Relaxed structures from a DFT study of O at the Σ5 (310)[001] symmetric tilt grain boundary in bcc Mo

They can include metastable forms and reference structures, such as a clean host or a free molecule. Learned potentials proposed many of the starting structures, and made any amorphous part.

A periodic cell (Mo130O), relaxed in r2SCAN with the first 15 atoms held:
131
Lattice="7.8769 4.9818 0 -7.8769 4.9818 0 0 0 26.3914" pbc="T T T"
Mo -4.726 4.444 0
Mo -1.575 4.444 0
Mo 1.575 4.444 0
Mo 4.726 4.444 0
Mo 0 9.426 0
Mo -1.998 1.502 1.194
Mo 1.153 1.502 1.194
Mo -3.573 6.484 1.194
Mo -0.422 6.484 1.194
Mo 2.728 6.484 1.194
Mo -1.153 1.502 25.198
Mo 1.998 1.502 25.198
Mo -2.728 6.484 25.198
Mo 0.422 6.484 25.198
Mo 3.573 6.484 25.198
Mo -3.472 3.484 2.106
Mo -0.322 3.484 2.102
Mo 2.829 3.486 2.101
Mo -1.896 8.466 2.103
Mo 1.254 8.466 2.102
Mo -0.341 0.466 3.098
Mo -5.068 5.445 3.1
Mo -1.917 5.446 3.099
Mo 1.234 5.447 3.101
Mo 4.385 5.446 3.098
Mo -1.911 2.467 4.108
Mo 1.237 2.466 4.106
Mo -3.487 7.444 4.095
Mo -0.333 7.448 4.106
Mo 2.815 7.448 4.107
Mo -6.638 4.441 5.085
Mo -3.487 4.443 5.088
Mo -0.336 4.445 5.085
Mo 2.814 4.445 5.083
Mo 5.968 4.444 5.081
Mo -0.336 1.449 6.072
Mo -5.064 6.423 6.075
Mo -1.912 6.424 6.08
Mo 1.235 6.432 6.084
Mo 4.386 6.426 6.078
Mo 4.386 3.42 7.037
Mo -5.065 3.437 7.09
Mo -1.914 3.442 7.088
Mo 1.233 3.441 7.082
Mo -0.338 8.42 7.082
Mo -6.642 5.409 8.068
Mo -3.487 5.417 8.076
Mo -0.333 5.424 8.084
Mo 2.802 5.425 8.073
Mo 5.965 5.421 8.063
Mo -0.328 2.44 9.046
Mo 2.804 2.405 9.042
Mo -3.486 2.435 9.057
Mo -1.898 7.392 9.059
Mo 1.247 7.399 9.093
Mo 4.351 4.328 9.892
Mo -5.069 4.411 10.081
Mo -1.914 4.435 10.087
Mo 1.227 4.428 10.093
Mo -0.353 9.399 10.065
Mo -1.859 1.448 11.007
Mo 1.239 1.393 11.027
Mo -3.458 6.398 11.046
Mo -0.305 6.42 11.082
Mo 2.835 6.38 11.117
O 4.556 5.179 11.705
Mo -0.47 3.418 12.038
Mo -2.109 8.407 12.035
Mo 1.135 8.453 12.02
Mo 2.555 3.227 12.093
Mo -3.57 3.475 12.051
Mo 1.539 5.535 13.205
Mo -4.691 5.557 13.229
Mo -1.562 5.569 13.203
Mo 0.076 0.617 13.251
Mo 5.008 5.79 13.577
Mo 0.4 3.563 14.435
Mo 3.552 3.616 14.401
Mo -1.156 8.538 14.398
Mo 1.987 8.516 14.412
Mo -2.748 3.596 14.454
Mo 1.911 1.573 15.313
Mo 0.325 6.538 15.319
Mo -2.829 6.573 15.304
Mo -1.214 1.594 15.4
Mo 3.47 6.562 15.39
Mo -4.394 4.58 16.342
Mo 1.918 4.571 16.337
Mo 0.355 9.541 16.337
Mo -1.234 4.582 16.353
Mo 5.078 4.565 16.362
Mo 3.496 2.559 17.32
Mo -1.239 7.538 17.33
Mo -2.815 2.562 17.367
Mo 0.351 2.554 17.355
Mo 1.901 7.538 17.355
Mo -5.959 5.547 18.32
Mo 0.336 5.545 18.322
Mo 3.488 5.542 18.334
Mo 6.645 5.541 18.335
Mo -2.813 5.551 18.314
Mo -4.391 3.548 19.318
Mo -1.236 3.548 19.322
Mo 1.913 3.545 19.309
Mo 5.064 3.542 19.319
Mo 0.339 8.525 19.311
Mo 0.335 1.535 20.324
Mo -4.393 6.521 20.314
Mo -1.241 6.521 20.316
Mo 1.908 6.517 20.325
Mo 5.06 6.519 20.323
Mo -5.967 4.52 21.308
Mo -2.817 4.522 21.306
Mo 0.334 4.52 21.308
Mo 3.486 4.519 21.312
Mo 6.636 4.519 21.313
Mo -1.243 2.528 22.292
Mo 1.909 2.529 22.287
Mo -2.817 7.51 22.291
Mo 0.333 7.51 22.289
Mo 3.483 7.51 22.292
Mo 0.339 0.508 23.293
Mo -4.388 5.492 23.289
Mo -1.238 5.49 23.29
Mo 1.914 5.491 23.292
Mo 5.066 5.491 23.291
Mo -2.836 3.51 24.288
Mo 0.317 3.509 24.288
Mo 3.467 3.509 24.29
Mo -1.261 8.49 24.291
Mo 1.89 8.492 24.29

A periodic cell (Mo130O), relaxed in r2SCAN with the first 15 atoms held:
131
Lattice="7.8769 4.9818 0 -7.8769 4.9818 0 0 0 26.3914" pbc="T T T"
Mo -4.726 4.444 0
Mo -1.575 4.444 0
Mo 1.575 4.444 0
Mo 4.726 4.444 0
Mo 0 9.426 0
Mo -1.998 1.502 1.194
Mo 1.153 1.502 1.194
Mo -3.573 6.484 1.194
Mo -0.422 6.484 1.194
Mo 2.728 6.484 1.194
Mo -1.153 1.502 25.198
Mo 1.998 1.502 25.198
Mo -2.728 6.484 25.198
Mo 0.422 6.484 25.198
Mo 3.573 6.484 25.198
Mo -3.479 3.488 2.104
Mo -0.329 3.488 2.106
Mo 2.821 3.486 2.108
Mo -1.906 8.468 2.107
Mo 1.246 8.467 2.103
Mo -0.354 0.468 3.1
Mo -1.929 5.449 3.101
Mo 1.222 5.449 3.102
Mo -5.079 5.451 3.102
Mo 4.372 5.452 3.1
Mo -1.929 2.47 4.107
Mo 1.221 2.47 4.109
Mo -3.505 7.453 4.113
Mo -0.355 7.451 4.107
Mo 2.796 7.451 4.108
Mo -6.659 4.446 5.08
Mo -3.506 4.45 5.087
Mo -0.358 4.449 5.091
Mo 2.793 4.446 5.092
Mo 5.945 4.45 5.092
Mo -0.369 1.451 6.074
Mo -5.09 6.432 6.086
Mo -1.938 6.437 6.083
Mo 1.21 6.43 6.081
Mo 4.359 6.429 6.08
Mo -5.097 3.441 7.082
Mo -1.943 3.443 7.084
Mo 1.202 3.439 7.09
Mo 4.35 3.443 7.098
Mo -0.378 8.42 7.085
Mo -6.683 5.408 8.044
Mo -3.517 5.427 8.07
Mo -0.378 5.422 8.072
Mo 2.776 5.42 8.077
Mo 5.916 5.401 8.078
Mo -3.517 2.431 9.043
Mo -0.394 2.419 9.04
Mo 2.779 2.398 9.057
Mo -1.956 7.398 9.081
Mo 1.198 7.398 9.059
Mo -5.09 4.437 10.055
Mo -1.952 4.433 10.081
Mo 1.156 4.359 10.076
Mo 4.313 4.379 10.129
Mo -0.403 9.373 10.066
Mo 1.171 1.316 10.952
Mo -1.944 1.382 11.025
Mo 2.805 6.554 10.979
Mo -3.486 6.389 11.052
Mo -0.355 6.394 11.068
O 2.634 4.622 11.496
Mo -3.606 3.419 12.019
Mo -2.014 8.424 12.045
Mo 1.127 8.417 12.035
Mo -0.579 3.337 12.065
Mo 2.276 2.909 12.461
Mo 0.125 0.62 13.236
Mo -1.507 5.503 13.217
Mo -4.608 5.519 13.254
Mo 4.993 5.68 13.338
Mo 1.936 5.657 13.39
Mo -2.713 3.548 14.438
Mo 0.452 3.597 14.406
Mo 3.657 3.573 14.427
Mo -1.101 8.511 14.409
Mo 2.002 8.533 14.429
Mo -1.192 1.569 15.34
Mo 1.952 1.576 15.323
Mo -2.772 6.536 15.312
Mo 0.387 6.538 15.312
Mo 3.527 6.553 15.346
Mo -4.346 4.563 16.342
Mo -1.183 4.566 16.338
Mo 1.97 4.552 16.345
Mo 5.126 4.558 16.34
Mo 0.384 9.548 16.331
Mo -2.766 2.547 17.347
Mo 3.534 2.546 17.327
Mo 0.388 2.551 17.33
Mo -1.197 7.529 17.337
Mo 1.95 7.524 17.334
Mo -5.925 5.535 18.317
Mo -2.775 5.537 18.312
Mo 0.371 5.539 18.317
Mo 3.527 5.536 18.323
Mo 6.681 5.541 18.319
Mo -4.36 3.537 19.314
Mo -1.207 3.537 19.31
Mo 1.946 3.534 19.31
Mo 5.096 3.535 19.307
Mo 0.366 8.519 19.308
Mo 0.36 1.531 20.315
Mo -4.366 6.513 20.313
Mo -1.215 6.51 20.314
Mo 1.934 6.511 20.313
Mo 5.085 6.509 20.318
Mo -5.945 4.514 21.303
Mo -2.795 4.514 21.302
Mo 0.357 4.514 21.305
Mo 3.508 4.514 21.307
Mo 6.658 4.513 21.303
Mo -1.225 2.523 22.285
Mo 1.926 2.522 22.286
Mo -2.799 7.505 22.285
Mo 0.35 7.505 22.286
Mo 3.5 7.505 22.288
Mo 0.351 0.505 23.289
Mo -4.376 5.487 23.287
Mo -1.226 5.487 23.287
Mo 1.925 5.488 23.288
Mo 5.077 5.487 23.29
Mo -2.824 3.507 24.284
Mo 0.326 3.506 24.286
Mo 3.476 3.507 24.287
Mo -1.251 8.489 24.285
Mo 1.901 8.489 24.285

A periodic cell (Mo130O), relaxed in r2SCAN with the first 15 atoms held:
131
Lattice="7.8769 4.9818 0 -7.8769 4.9818 0 0 0 26.3914" pbc="T T T"
Mo -4.726 4.444 0
Mo -1.575 4.444 0
Mo 1.575 4.444 0
Mo 4.726 4.444 0
Mo 0 9.426 0
Mo -1.998 1.502 1.194
Mo 1.153 1.502 1.194
Mo -3.573 6.484 1.194
Mo -0.422 6.484 1.194
Mo 2.728 6.484 1.194
Mo -1.153 1.502 25.198
Mo 1.998 1.502 25.198
Mo -2.728 6.484 25.198
Mo 0.422 6.484 25.198
Mo 3.573 6.484 25.198
Mo -3.478 3.483 2.107
Mo -0.325 3.482 2.104
Mo 2.827 3.484 2.107
Mo -1.9 8.466 2.107
Mo 1.249 8.466 2.108
Mo -0.343 0.462 3.103
Mo -5.071 5.445 3.102
Mo -1.92 5.447 3.1
Mo 1.231 5.446 3.103
Mo 4.383 5.444 3.104
Mo -1.912 2.462 4.109
Mo 1.239 2.461 4.108
Mo -3.486 7.446 4.109
Mo -0.337 7.445 4.112
Mo 2.814 7.446 4.112
Mo -6.64 4.44 5.095
Mo -3.489 4.439 5.09
Mo -0.337 4.435 5.081
Mo 2.813 4.44 5.092
Mo 5.963 4.443 5.097
Mo -0.344 1.439 6.084
Mo -5.073 6.42 6.084
Mo -1.919 6.422 6.079
Mo 1.233 6.42 6.088
Mo 4.381 6.423 6.087
Mo -5.076 3.433 7.095
Mo -1.92 3.425 7.082
Mo 1.234 3.422 7.084
Mo 4.381 3.43 7.087
Mo -0.348 8.412 7.09
Mo -0.34 5.399 8.041
Mo -6.651 5.404 8.099
Mo -3.508 5.412 8.063
Mo 2.82 5.416 8.082
Mo 5.969 5.416 8.098
Mo -3.482 2.416 9.067
Mo -0.335 2.396 9.073
Mo 2.806 2.4 9.066
Mo -1.94 7.407 9.052
Mo 1.201 7.395 9.051
Mo -1.916 4.401 10.035
Mo 1.25 4.387 10.049
Mo -5.11 4.386 10.081
Mo 4.373 4.423 10.06
Mo -0.36 9.373 10.11
Mo -0.365 6.3 10.95
Mo -3.488 6.356 11.015
Mo 2.828 6.392 11.044
Mo -1.893 1.401 11.085
Mo 1.254 1.39 11.082
O 2.582 8.281 11.888
Mo -0.339 3.425 11.999
Mo 2.742 3.419 12.002
Mo -3.326 3.499 12.023
Mo -2.144 8.377 12.067
Mo 0.645 8.003 12.393
Mo 0.03 0.644 13.222
Mo 4.729 5.548 13.23
Mo -1.462 5.631 13.207
Mo 1.629 5.494 13.252
Mo -4.524 5.809 13.371
Mo 0.395 3.537 14.416
Mo -2.707 3.568 14.404
Mo 3.536 3.564 14.442
Mo -1.2 8.566 14.43
Mo 1.996 8.605 14.42
Mo -1.25 1.559 15.334
Mo -2.81 6.562 15.333
Mo 0.326 6.561 15.297
Mo 3.468 6.563 15.309
Mo 1.903 1.582 15.352
Mo -4.378 4.567 16.331
Mo -1.225 4.579 16.332
Mo 1.908 4.579 16.343
Mo 5.064 4.577 16.35
Mo 0.353 9.548 16.321
Mo 0.335 2.545 17.339
Mo -2.812 2.557 17.333
Mo 3.491 2.554 17.346
Mo -1.231 7.539 17.333
Mo 1.917 7.54 17.317
Mo -5.962 5.541 18.323
Mo -2.809 5.546 18.316
Mo 0.34 5.543 18.311
Mo 3.489 5.545 18.308
Mo 6.638 5.545 18.325
Mo -4.389 3.542 19.306
Mo -1.239 3.545 19.308
Mo 1.911 3.543 19.312
Mo 5.064 3.543 19.315
Mo 0.337 8.525 19.299
Mo 0.332 1.536 20.315
Mo -4.394 6.517 20.316
Mo -1.243 6.518 20.313
Mo 1.908 6.52 20.308
Mo 5.061 6.519 20.311
Mo -5.966 4.519 21.304
Mo -2.817 4.519 21.302
Mo 0.333 4.52 21.301
Mo 3.484 4.522 21.3
Mo 6.636 4.518 21.305
Mo -1.244 2.528 22.285
Mo 1.907 2.528 22.288
Mo -2.818 7.508 22.287
Mo 0.332 7.51 22.284
Mo 3.482 7.51 22.286
Mo 0.338 0.509 23.288
Mo -4.388 5.491 23.288
Mo -1.237 5.491 23.288
Mo 1.912 5.492 23.286
Mo 5.063 5.491 23.286
Mo -2.835 3.509 24.286
Mo 0.317 3.51 24.287
Mo 3.467 3.51 24.285
Mo -1.259 8.491 24.285
Mo 1.891 8.492 24.286

A periodic cell (Mo130O), relaxed in r2SCAN with the first 15 atoms held:
131
Lattice="7.8769 4.9818 0 -7.8769 4.9818 0 0 0 26.3914" pbc="T T T"
Mo -4.726 4.444 0
Mo -1.575 4.444 0
Mo 1.575 4.444 0
Mo 4.726 4.444 0
Mo 0 9.426 0
Mo -1.998 1.502 1.194
Mo 1.153 1.502 1.194
Mo -3.573 6.484 1.194
Mo -0.422 6.484 1.194
Mo 2.728 6.484 1.194
Mo -1.153 1.502 25.198
Mo 1.998 1.502 25.198
Mo -2.728 6.484 25.198
Mo 0.422 6.484 25.198
Mo 3.573 6.484 25.198
Mo -3.477 3.483 2.111
Mo -0.325 3.483 2.107
Mo 2.827 3.484 2.107
Mo -1.899 8.467 2.11
Mo 1.25 8.466 2.111
Mo -0.344 0.462 3.106
Mo -5.071 5.446 3.105
Mo -1.921 5.445 3.1
Mo 1.231 5.447 3.107
Mo 4.381 5.445 3.105
Mo -1.915 2.463 4.111
Mo 1.236 2.461 4.111
Mo -3.489 7.445 4.111
Mo -0.34 7.445 4.115
Mo 2.811 7.446 4.116
Mo -6.641 4.44 5.098
Mo -3.492 4.439 5.098
Mo -0.34 4.438 5.087
Mo 2.811 4.439 5.092
Mo 5.962 4.443 5.096
Mo -0.345 1.44 6.088
Mo -5.073 6.42 6.091
Mo -1.919 6.423 6.078
Mo 1.233 6.424 6.097
Mo 4.381 6.422 6.091
Mo -5.078 3.431 7.107
Mo -1.924 3.426 7.087
Mo 1.232 3.424 7.086
Mo 4.379 3.43 7.09
Mo -0.345 8.414 7.1
Mo -6.647 5.401 8.099
Mo -3.513 5.402 8.076
Mo -0.339 5.406 8.051
Mo 2.813 5.413 8.075
Mo 5.959 5.415 8.091
Mo -1.928 7.401 9.046
Mo -3.493 2.407 9.085
Mo -0.338 2.4 9.076
Mo 2.8 2.405 9.073
Mo 1.233 7.4 9.105
Mo -1.925 4.384 10.042
Mo -5.111 4.376 10.107
Mo 1.244 4.387 10.051
Mo 4.36 4.42 10.075
Mo -0.379 9.372 10.108
Mo -0.359 6.305 10.956
Mo 2.855 6.343 11.036
Mo -3.461 6.373 10.982
Mo -1.875 1.398 11.076
Mo 1.229 1.398 11.054
Mo 2.71 3.387 12.046
Mo -3.406 3.452 12
Mo -0.381 3.465 12.008
Mo -2.132 8.366 12.085
Mo 0.697 8.127 12.246
O -5.31 4.03 12.408
Mo -0.034 0.732 13.234
Mo -1.496 5.644 13.202
Mo 1.621 5.557 13.187
Mo 4.729 5.576 13.215
Mo -4.522 5.772 13.251
Mo -2.675 3.564 14.416
Mo 0.409 3.565 14.415
Mo 3.537 3.584 14.436
Mo -1.181 8.582 14.422
Mo 1.996 8.573 14.427
Mo -1.246 1.563 15.341
Mo 1.91 1.582 15.324
Mo -2.806 6.567 15.326
Mo 0.329 6.575 15.29
Mo 3.468 6.572 15.305
Mo -4.369 4.578 16.31
Mo -1.222 4.581 16.331
Mo 1.915 4.589 16.332
Mo 5.069 4.578 16.345
Mo 0.356 9.559 16.319
Mo -2.809 2.564 17.334
Mo 0.346 2.557 17.334
Mo 3.496 2.555 17.33
Mo -1.226 7.545 17.325
Mo 1.92 7.543 17.322
Mo -5.955 5.546 18.31
Mo 3.493 5.547 18.306
Mo 6.643 5.549 18.32
Mo -2.805 5.551 18.312
Mo 0.345 5.551 18.305
Mo -4.385 3.546 19.299
Mo -1.235 3.548 19.305
Mo 1.915 3.547 19.305
Mo 5.067 3.547 19.31
Mo 0.342 8.53 19.296
Mo 0.337 1.539 20.31
Mo -4.391 6.52 20.309
Mo -1.239 6.522 20.308
Mo 1.912 6.521 20.307
Mo 5.064 6.522 20.309
Mo -5.963 4.522 21.3
Mo -2.814 4.521 21.299
Mo 0.337 4.523 21.297
Mo 3.487 4.524 21.297
Mo 6.639 4.52 21.301
Mo -1.241 2.529 22.283
Mo 1.91 2.53 22.284
Mo -2.816 7.51 22.285
Mo 0.335 7.512 22.281
Mo 3.485 7.512 22.283
Mo 0.339 0.51 23.285
Mo -4.387 5.493 23.286
Mo -1.237 5.492 23.285
Mo 1.912 5.492 23.285
Mo 5.064 5.492 23.283
Mo -2.834 3.511 24.284
Mo 0.317 3.511 24.283
Mo 3.468 3.511 24.283
Mo -1.258 8.492 24.284
Mo 1.893 8.493 24.284

A periodic cell (Mo130O), relaxed in r2SCAN with the first 15 atoms held:
131
Lattice="7.8769 4.9818 0 -7.8769 4.9818 0 0 0 26.3914" pbc="T T T"
Mo -4.726 4.444 0
Mo -1.575 4.444 0
Mo 1.575 4.444 0
Mo 4.726 4.444 0
Mo 0 9.426 0
Mo -1.998 1.502 1.194
Mo 1.153 1.502 1.194
Mo -3.573 6.484 1.194
Mo -0.422 6.484 1.194
Mo 2.728 6.484 1.194
Mo -1.153 1.502 25.198
Mo 1.998 1.502 25.198
Mo -2.728 6.484 25.198
Mo 0.422 6.484 25.198
Mo 3.573 6.484 25.198
Mo -3.475 3.485 2.107
Mo -0.324 3.486 2.111
Mo 2.826 3.484 2.111
Mo -1.901 8.466 2.111
Mo 1.251 8.465 2.107
Mo -0.345 0.464 3.1
Mo -5.071 5.448 3.107
Mo -1.92 5.445 3.105
Mo 1.232 5.444 3.106
Mo 4.382 5.446 3.106
Mo -1.913 2.464 4.112
Mo 1.236 2.464 4.115
Mo -3.491 7.447 4.116
Mo -0.339 7.446 4.111
Mo 2.812 7.444 4.111
Mo -6.642 4.438 5.087
Mo -3.49 4.439 5.092
Mo -0.339 4.444 5.096
Mo 2.811 4.441 5.098
Mo 5.96 4.44 5.098
Mo -0.343 1.442 6.078
Mo -5.068 6.425 6.097
Mo -1.92 6.423 6.091
Mo 1.231 6.422 6.088
Mo 4.379 6.421 6.091
Mo -5.069 3.425 7.086
Mo -1.922 3.431 7.09
Mo 1.231 3.433 7.1
Mo 4.375 3.432 7.107
Mo -0.348 8.409 7.087
Mo -6.64 5.407 8.051
Mo -3.489 5.414 8.075
Mo -0.342 5.416 8.091
Mo 2.806 5.402 8.099
Mo 5.94 5.404 8.077
Mo -0.353 2.421 9.046
Mo -3.501 2.407 9.073
Mo 2.809 2.419 9.105
Mo -1.917 7.39 9.084
Mo 1.238 7.383 9.076
Mo -0.35 9.367 10.042
Mo -5.057 4.388 10.052
Mo -1.941 4.422 10.075
Mo 1.197 4.392 10.108
Mo 4.341 4.377 10.107
Mo 1.216 1.323 10.955
Mo -1.885 1.393 10.983
Mo -3.446 6.345 11.035
Mo -0.299 6.381 11.076
Mo 2.805 6.382 11.055
Mo -3.59 3.389 12.046
Mo -1.83 8.434 12
Mo 1.194 8.448 12.008
Mo -0.553 3.388 12.082
Mo 2.272 3.142 12.248
O 4.142 4.028 12.407
Mo 0.079 0.663 13.201
Mo -4.679 5.558 13.187
Mo -1.571 5.575 13.215
Mo 1.544 5.712 13.234
Mo 4.929 5.77 13.251
Mo -2.764 3.583 14.435
Mo 0.395 3.6 14.421
Mo 3.572 3.591 14.426
Mo -1.098 8.546 14.416
Mo 1.985 8.547 14.415
Mo -1.23 1.585 15.326
Mo 1.904 1.593 15.29
Mo 0.331 6.544 15.34
Mo -2.833 6.572 15.305
Mo 3.486 6.563 15.324
Mo -4.386 4.588 16.332
Mo -1.232 4.578 16.345
Mo 1.932 4.577 16.318
Mo 5.084 4.578 16.309
Mo 0.353 9.563 16.33
Mo -2.805 2.555 17.33
Mo 0.35 2.562 17.325
Mo 3.496 2.561 17.322
Mo -1.233 7.546 17.334
Mo 1.921 7.539 17.334
Mo -2.808 5.547 18.305
Mo 0.341 5.549 18.319
Mo 3.497 5.545 18.31
Mo -5.957 5.551 18.305
Mo 6.648 5.551 18.312
Mo -4.386 3.547 19.305
Mo -1.234 3.547 19.31
Mo 1.918 3.549 19.296
Mo 5.067 3.546 19.299
Mo 0.34 8.53 19.305
Mo 0.336 1.54 20.308
Mo -4.39 6.521 20.307
Mo -1.238 6.522 20.309
Mo 1.912 6.521 20.31
Mo 5.062 6.52 20.309
Mo -5.964 4.523 21.297
Mo -2.814 4.523 21.297
Mo 0.337 4.52 21.301
Mo 3.489 4.522 21.299
Mo 6.639 4.521 21.299
Mo -1.24 2.528 22.285
Mo 1.91 2.53 22.281
Mo -2.816 7.512 22.283
Mo 0.335 7.511 22.283
Mo 3.485 7.512 22.284
Mo 0.339 0.51 23.285
Mo -4.389 5.492 23.285
Mo -1.237 5.492 23.283
Mo 1.915 5.492 23.284
Mo 5.065 5.493 23.286
Mo -2.833 3.511 24.283
Mo 0.318 3.51 24.283
Mo 3.468 3.511 24.284
Mo -1.258 8.492 24.283
Mo 1.892 8.493 24.283

A periodic cell (Mo129O), relaxed in r2SCAN with the first 15 atoms held:
130
Lattice="7.8769 4.9818 0 -7.8769 4.9818 0 0 0 26.3914" pbc="T T T"
Mo -4.726 4.444 0
Mo -1.575 4.444 0
Mo 1.575 4.444 0
Mo 4.726 4.444 0
Mo 0 9.426 0
Mo -1.998 1.502 1.194
Mo 1.153 1.502 1.194
Mo -3.573 6.484 1.194
Mo -0.422 6.484 1.194
Mo 2.728 6.484 1.194
Mo -1.153 1.502 25.198
Mo 1.998 1.502 25.198
Mo -2.728 6.484 25.198
Mo 0.422 6.484 25.198
Mo 3.573 6.484 25.198
Mo -3.46 3.505 2.12
Mo -0.31 3.505 2.119
Mo 2.841 3.506 2.12
Mo -1.885 8.488 2.119
Mo 1.266 8.488 2.12
Mo -0.322 0.498 3.119
Mo -5.049 5.481 3.116
Mo -1.898 5.483 3.12
Mo 1.253 5.479 3.115
Mo 4.404 5.48 3.12
Mo -1.883 2.513 4.124
Mo 1.269 2.513 4.125
Mo -3.459 7.492 4.127
Mo -0.308 7.492 4.125
Mo 2.844 7.495 4.125
Mo -6.6 4.504 5.115
Mo -3.451 4.502 5.116
Mo -0.302 4.498 5.112
Mo 2.849 4.502 5.118
Mo 6.001 4.501 5.112
Mo -0.298 1.51 6.11
Mo -5.021 6.494 6.104
Mo -1.872 6.492 6.111
Mo 1.277 6.492 6.098
Mo 4.431 6.494 6.108
Mo -5.016 3.511 7.117
Mo -1.867 3.515 7.115
Mo 1.287 3.509 7.116
Mo 4.434 3.514 7.112
Mo -0.293 8.494 7.103
Mo -6.589 5.502 8.122
Mo -3.437 5.517 8.123
Mo -0.277 5.507 8.107
Mo 2.876 5.502 8.119
Mo 6.018 5.512 8.119
Mo -3.426 2.508 9.092
Mo -0.282 2.51 9.093
Mo 2.877 2.503 9.104
Mo -1.856 7.53 9.085
Mo 1.302 7.484 9.071
Mo -4.997 4.534 10.089
Mo -1.862 4.522 10.102
Mo 1.297 4.525 10.088
Mo 4.455 4.521 10.124
Mo -0.295 9.501 10.088
Mo -1.837 1.473 11.138
Mo 1.322 1.511 11.096
Mo -0.266 6.549 11.07
Mo 2.885 6.48 11.103
Mo -3.344 6.593 11.194
Mo 1.265 8.517 11.934
Mo -3.507 3.501 11.976
Mo -0.338 3.507 11.978
Mo 2.782 3.499 12.002
O -1.745 7.234 12.37
Mo 0.002 0.506 13.203
Mo 4.746 5.383 13.208
Mo -4.709 5.509 13.21
Mo 1.539 5.521 13.177
Mo -1.563 5.435 13.293
Mo -1.342 8.373 14.073
Mo -2.815 3.39 14.392
Mo 0.371 3.44 14.392
Mo 3.474 3.436 14.423
Mo 1.94 8.403 14.372
Mo -1.317 1.405 15.271
Mo 1.829 1.429 15.302
Mo -2.927 6.396 15.341
Mo 0.236 6.446 15.279
Mo 3.42 6.411 15.262
Mo 0.263 9.421 16.242
Mo -4.46 4.437 16.297
Mo -1.297 4.434 16.297
Mo 5.028 4.428 16.267
Mo 1.853 4.459 16.302
Mo -1.3 7.44 17.245
Mo -2.875 2.43 17.296
Mo 0.272 2.438 17.298
Mo 3.422 2.439 17.317
Mo 1.844 7.428 17.298
Mo -6.024 5.445 18.282
Mo -2.868 5.437 18.292
Mo 0.282 5.447 18.28
Mo 3.434 5.447 18.272
Mo 6.585 5.44 18.267
Mo -4.437 3.457 19.275
Mo -1.287 3.455 19.28
Mo 1.862 3.461 19.278
Mo 5.02 3.458 19.273
Mo 0.289 8.441 19.262
Mo 0.294 1.462 20.284
Mo -4.431 6.444 20.293
Mo 1.869 6.445 20.288
Mo 5.02 6.443 20.284
Mo -1.28 6.45 20.27
Mo -6.001 4.46 21.278
Mo -2.848 4.459 21.283
Mo 0.303 4.46 21.281
Mo 3.454 4.462 21.277
Mo 6.604 4.459 21.278
Mo -1.268 2.478 22.268
Mo 1.884 2.479 22.267
Mo -2.841 7.461 22.266
Mo 0.309 7.462 22.261
Mo 3.459 7.461 22.266
Mo 0.322 0.475 23.274
Mo -4.402 5.457 23.28
Mo -1.253 5.46 23.272
Mo 1.897 5.457 23.276
Mo 5.049 5.457 23.274
Mo -2.839 3.492 24.275
Mo 0.311 3.493 24.276
Mo 3.463 3.493 24.273
Mo -1.264 8.475 24.275
Mo 1.886 8.473 24.273
